Relaxed structures: amorphous Fe60P20Ta20

A learned potential made each cell by melting and quenching, and DFT then relaxed it at 0 K.

A cell of the glass, with its volume free (Fe60P20Ta20), relaxed in r2SCAN:
100
Lattice="10.9017 0 0 0 10.9017 0 0 0 10.9017" pbc="T T T"
Fe 7.951 8.089 0.214
Fe 10.591 0.715 0.348
Fe 4.835 8.812 0.438
Fe 3.097 4.78 0.47
Fe 2.366 8.96 0.48
Fe 10.49 8.834 0.567
Fe 8.282 1.65 0.675
Fe 9.923 3.413 0.701
Ta 6.001 6.327 0.746
Fe 6.025 0.006 1.015
P 3.406 0.096 1.147
P 0.947 4.579 1.179
Ta 9.813 6.189 1.227
P 6.212 2.277 1.252
Ta 1.921 2.237 1.837
Fe 4.73 3.956 1.932
P 1.096 7.649 1.874
Ta 8.652 10.146 1.88
Ta 7.778 4.168 2.133
P 6.391 8.708 2.071
Ta 0.887 10.36 2.265
Fe 9.84 1.73 2.452
Ta 3.453 6.983 2.535
Fe 4.714 1.284 2.664
Fe 7.741 6.952 2.655
Fe 4.271 9.557 2.698
Fe 7.43 1.399 3.043
Fe 2.396 4.736 3.016
Fe 10.132 8.24 2.974
Fe 10.837 3.863 3.143
P 5.821 5.652 3.1
Fe 0.673 6.251 3.624
P 3.54 2.88 3.658
P 9.375 5.561 3.706
Fe 6.708 10.182 3.84
P 0.61 1.488 3.937
Fe 6.013 3.167 3.89
Fe 2.658 0.548 4.137
P 8.254 8.598 4.09
Fe 5.833 7.735 4.242
Fe 8.75 3.083 4.255
Ta 9.639 10.783 4.49
Fe 4.289 4.866 4.605
Fe 1.129 9.226 4.625
P 4.764 10.805 4.636
Fe 3.497 8.551 4.727
Ta 7.349 5.431 5.096
Ta 1.691 3.356 5.297
Fe 4.256 2.052 5.636
Ta 9.96 7.526 5.611
Ta 6.909 1.202 5.682
Ta 2.152 6.378 5.652
Fe 10.446 4.859 5.755
P 9.514 1.917 5.931
P 5.785 3.724 6.129
Fe 7.977 9.505 6.113
Fe 0.783 0.821 6.218
Fe 4.945 6.498 6.205
Fe 5.517 9.283 6.244
Fe 3.202 10.5 6.325
Fe 8.029 3.437 6.68
Fe 7.188 7.407 6.824
Fe 1.554 8.623 6.848
Fe 3.698 4.366 6.919
Fe 10.406 9.756 7.041
P 3.735 8.18 7.07
P 5.146 0.877 7.477
Fe 9.026 5.641 7.499
Fe 8.815 0.69 7.643
Fe 10.548 2.996 7.601
Fe 1.224 4.721 7.712
Fe 6.484 5.21 7.758
Ta 2.663 1.934 7.868
Fe 0.222 6.945 7.867
Fe 6.832 10.191 7.945
Fe 3.116 6.298 8.201
P 1.868 10.477 8.16
Fe 5.244 3.029 8.311
Fe 8.723 8.451 8.259
Fe 0.08 0.739 8.692
Ta 5.567 7.737 8.828
Fe 8.066 3.647 8.981
P 3.008 4.106 9.106
Fe 2.692 8.515 9.131
Fe 0.285 9.196 9.317
Ta 4.273 10.586 9.461
Ta 6.748 1.364 9.561
Fe 10.056 4.826 9.608
Fe 4.9 5.15 9.55
Fe 7.675 6.111 9.629
P 9.457 2.06 9.651
P 9.783 7.231 9.838
Fe 8.898 10.438 9.882
Ta 1.063 2.945 10.051
P 6.67 9.684 10.074
Ta 1.24 6.423 10.306
Fe 1.872 0.333 10.397
Ta 4.081 2.242 10.703
Fe 6.498 3.946 10.682
Fe 3.692 6.947 10.673

A cell of the glass, with its volume free (Fe60P20Ta20), relaxed in r2SCAN:
100
Lattice="10.8886 0 0 0 10.8886 0 0 0 10.8886" pbc="T T T"
P 8.313 0.417 0.068
Fe 8.332 2.806 0.062
Fe 8.195 7.149 0.286
Fe 6.201 0.712 0.574
Fe 9.57 4.955 0.798
Fe 7.106 5.047 0.909
P 2.194 2.428 0.97
Ta 4.017 5.019 1.024
Fe 1.145 4.487 1.103
P 0.571 9.558 1.103
Fe 10.201 0.627 1.322
Fe 6.016 7.111 1.419
Ta 1.057 7.046 1.554
Fe 7.71 9.565 1.616
Fe 2.721 9.219 1.678
Ta 3.877 0.697 1.915
Ta 5.851 2.923 1.934
P 9.79 2.983 1.938
Fe 5.18 9.318 1.892
Fe 8.141 1.528 2.449
Fe 3.336 3.079 2.725
Ta 8.596 7.131 2.732
Fe 3.645 7.204 2.74
Fe 1.286 0.016 2.874
Fe 10.407 9.107 2.944
Fe 0.894 2.814 3.085
Fe 10.352 5.027 3.061
Fe 6.186 5.413 3.132
Fe 6.244 0.328 3.207
Fe 1.895 5.315 3.279
P 8.499 10.27 3.534
P 5.689 7.713 3.644
P 4.09 4.936 3.68
P 8.225 4.943 3.896
Fe 10.176 0.69 4.027
P 10.882 6.977 4.028
P 2.721 1.288 4.096
Fe 6.907 3.11 4.116
Fe 1.754 8.341 4.062
Fe 9.421 3.012 4.182
Ta 3.958 9.762 4.246
Fe 4.907 1.739 4.502
Fe 6.824 9.316 4.596
Fe 7.385 6.85 5.076
Fe 0.847 1.933 5.248
Fe 1.137 10.239 5.283
Ta 7.807 0.993 5.41
Ta 2.936 3.483 5.451
Ta 0.375 4.634 5.54
Ta 2.956 6.525 5.469
Ta 9.568 8.972 5.453
Fe 5.502 5.089 5.56
Fe 5.221 8.045 6.017
P 5.985 2.745 6.246
Fe 2.937 0.797 6.264
Ta 8.105 4.304 6.349
Fe 0.77 7.466 6.313
P 9.81 2.554 6.412
P 9.198 6.522 6.423
Fe 10.218 0.454 6.542
Ta 5.394 0.149 6.74
Fe 3.041 9.261 6.684
Fe 7.203 9.102 6.961
P 4.581 6.228 7.426
Fe 6.882 6.635 7.384
Fe 2.23 4.866 7.637
P 9.026 10.133 7.828
Ta 1.165 2.221 7.869
Fe 4.18 2.777 7.897
Fe 5.951 4.469 7.888
Fe 10.65 5.489 7.913
Fe 9.414 7.934 8.006
Ta 0.782 9.938 7.973
Ta 7.525 2.138 8.198
Fe 2.78 7.358 8.205
Fe 5.2 8.527 8.453
Fe 3.206 0.712 8.576
Fe 9.742 3.196 8.567
P 0.567 7.473 8.602
P 7.528 7.959 9.096
P 3.051 9.424 9.097
Fe 7.178 10.506 9.107
P 5.446 1.094 9.178
Fe 9.852 0.914 9.307
Fe 4.017 4.983 9.344
Ta 8.207 5.151 9.293
Fe 2.344 3.394 9.809
P 0.248 4.446 9.771
Fe 5.947 6.339 9.881
Fe 6.077 3.509 10.111
Fe 1.905 5.964 10.055
Fe 10.382 6.596 10.299
Fe 1.41 8.494 10.295
Ta 9.618 9.251 10.345
Fe 4.462 10.351 10.543
Ta 1.658 0.37 10.56
Fe 4.157 2.196 10.673
Fe 6.39 8.91 10.711
Fe 0.067 2.486 10.777
Ta 3.859 7.667 10.862

A cell of the glass, with its volume free (Fe60P20Ta20), relaxed in r2SCAN:
100
Lattice="10.9032 0 0 0 10.9032 0 0 0 10.9032" pbc="T T T"
Fe 5.822 3.399 0.018
P 4.298 1.409 0.091
Ta 10.388 3.388 0.206
P 1.991 3.668 0.175
Fe 2.299 7.875 0.182
Fe 6.605 1.028 0.496
Fe 7.706 7.097 0.587
Fe 7.442 9.702 0.702
Fe 1.233 5.656 0.843
P 7.854 3.12 0.969
Ta 5.089 7.883 0.987
Fe 9.578 8.552 0.988
Fe 0.972 9.893 1.046
P 5.273 5.331 1.344
Fe 2.881 0.335 1.532
P 9.956 5.696 1.543
Fe 8.711 1.304 1.658
Ta 3.78 3.214 1.908
Fe 5.266 10.378 1.956
P 3.007 8.758 2.207
Ta 0.187 1.323 2.29
Ta 0.622 7.699 2.315
Fe 1.229 3.74 2.368
Ta 3.124 6.157 2.574
Fe 9.501 3.723 2.688
P 7.289 0.01 2.823
Fe 6.061 2.086 2.778
Fe 7.112 4.262 2.777
Fe 7.085 8.62 2.829
Fe 5.937 6.605 3.171
Ta 9.624 9.888 3.185
Ta 8.707 6.73 3.393
P 3.937 0.411 3.522
Fe 1.649 10.091 3.486
Fe 2.192 1.775 3.565
Fe 4.94 4.465 3.871
Ta 0.298 5.503 4.094
Ta 8.598 1.595 4.311
Ta 4.701 8.831 4.271
Fe 0.122 2.981 4.498
Fe 2.459 4.153 4.451
Fe 2.306 7.971 4.602
Fe 4.162 2.408 4.686
P 7.014 5.378 4.77
Fe 10.874 8.006 4.766
Fe 5.74 0.627 4.861
Fe 0.385 0.676 4.902
P 3.746 6.136 4.976
Fe 7.264 9.878 4.987
Fe 8.911 4.132 5.064
P 8.817 8.376 5.31
Fe 6.417 3.15 5.36
Fe 6.628 7.554 5.452
P 1.097 9.623 5.725
Fe 3.155 10.87 5.65
Fe 1.989 2.155 6.018
Fe 9.57 10.423 5.951
Fe 9.254 6.27 6.102
Fe 1.642 6.299 6.306
Fe 9.976 1.988 6.639
Fe 0.598 4.078 6.64
Ta 3.841 4.131 6.729
Ta 7.349 0.861 6.937
P 4.866 1.592 6.858
Fe 4.182 7.091 6.881
Fe 7.035 5.327 7.017
P 8.092 3.244 7.056
Fe 2.686 8.956 7.177
Ta 5.263 9.836 7.289
Ta 10.513 8.376 7.446
Fe 7.915 9.022 7.395
P 6.235 7.431 7.705
Ta 1 0.197 7.787
P 10.828 5.989 7.817
Fe 6.024 3.39 8.122
P 1.997 2.609 8.182
Fe 9.443 10.901 8.276
Fe 3.406 0.736 8.492
Fe 9.483 4.349 8.472
P 3.443 5.713 8.556
Fe 8.292 6.627 8.67
Fe 1.814 7.257 8.835
Fe 10.75 2.253 8.865
Fe 5.597 1.295 9.1
Fe 1.357 4.655 9.062
Fe 4.204 7.907 9.231
P 7.293 10.634 9.336
P 2.655 9.657 9.376
Ta 8.145 2.241 9.5
Fe 3.817 3.332 9.533
Ta 5.825 5.713 9.595
Fe 6.576 8.425 9.662
Fe 8.942 8.849 9.652
Fe 0.454 9.254 9.675
Ta 10.4 6.673 10.181
Fe 4.891 10.108 10.307
Fe 8.153 4.907 10.448
Fe 1.603 1.242 10.559
Ta 9.893 0.247 10.762
Fe 3.415 5.631 10.799

A cell of the glass, with its volume free (Fe60P20Ta20), relaxed in r2SCAN:
100
Lattice="10.9322 0 0 0 10.9322 0 0 0 10.9322" pbc="T T T"
P 7.515 10.608 0.09
Fe 9.592 2.787 0.409
Ta 1.114 4.004 0.456
Ta 2.321 10.37 0.534
Fe 3.89 7.711 0.902
Fe 0.266 6.346 0.953
Ta 8.169 7.007 1.019
Fe 10.594 8.712 1.133
P 5.383 3.052 1.175
P 4.77 9.832 1.191
Ta 10.066 0.21 1.251
Fe 7.61 4.159 1.31
Fe 5.411 5.548 1.252
P 2.838 5.741 1.398
Ta 7.257 1.492 1.645
Fe 1.382 1.614 1.699
Fe 8.087 9.47 1.985
Fe 1.807 7.877 2.105
Fe 4.466 1.033 2.163
Fe 9.862 4.865 2.23
Ta 3.195 3.528 2.537
Fe 5.931 8.009 2.458
Fe 9.394 2.345 2.709
Fe 1.223 10.066 2.871
P 0.544 3.333 2.988
Fe 1.268 5.551 3.032
Fe 7.246 6.063 3.119
Fe 3.615 9.261 3.112
Fe 9.946 7.046 3.233
Fe 5.892 10.195 3.448
P 2.644 0.778 3.496
P 8.245 4.027 3.519
Fe 10.061 9.34 3.483
Ta 5.743 3.938 3.574
Ta 3.956 6.525 3.579
Fe 0.207 1.019 3.69
P 6.068 1.467 3.902
Ta 8.395 0.312 4.046
Fe 7.789 8.208 4.214
Ta 1.377 8.242 4.676
Fe 3.991 1.997 4.963
Fe 1.655 3.434 4.998
Fe 7.626 2.665 5.106
Fe 10.796 5.594 5.051
P 2.139 5.714 5.112
Ta 10.021 2.741 5.227
Fe 6.103 6.354 5.173
Fe 3.494 10.284 5.318
Fe 3.968 4.353 5.486
Ta 8.423 5.497 5.514
Fe 5.631 8.79 5.466
Fe 1.688 0.931 5.647
Fe 10.48 10.575 5.582
Fe 9.917 7.976 5.803
P 7.872 9.799 6.037
P 6.206 4.014 6.14
Ta 5.925 0.643 6.183
P 4.305 6.482 6.307
Fe 3.222 8.288 6.624
Fe 0.94 6.749 6.724
Fe 8.513 0.946 6.807
P 2.654 2.706 6.922
Fe 7.777 7.675 6.86
Fe 0.323 4.185 7.05
Fe 1.175 9.606 7.09
Fe 2.676 5.161 7.439
P 4.502 9.974 7.402
Ta 0.116 1.379 7.646
Ta 8.303 3.341 7.689
Fe 9.533 9.922 7.742
Fe 4.876 3.037 7.848
Fe 5.536 7.711 7.82
Fe 6.685 5.486 7.927
Fe 9.522 5.826 7.87
Fe 10.656 8.002 8.282
P 6.611 1.511 8.436
P 2.122 7.508 8.43
Ta 2.808 0.745 8.545
Ta 6.86 9.914 8.484
P 4.473 5.023 8.826
Fe 2.045 3.414 9.034
Fe 10.429 3.455 9.155
Fe 0.701 5.703 9.179
Fe 7.891 7.323 9.193
Ta 8.933 1.102 9.547
Ta 3.854 8.976 9.533
Fe 0.403 10.241 9.521
Fe 5.432 6.723 10.029
Fe 6.658 3.128 10.1
Fe 2.927 6.056 10.113
P 10.029 7.213 10.226
Fe 9.086 9.268 10.176
Fe 0.632 1.553 10.314
P 7.193 5.306 10.279
Ta 5.147 0.793 10.448
Fe 1.308 8.129 10.421
Fe 9.446 5.065 10.534
Fe 3.944 3.878 10.691
P 2.817 1.953 10.846
Fe 6.303 8.753 10.821
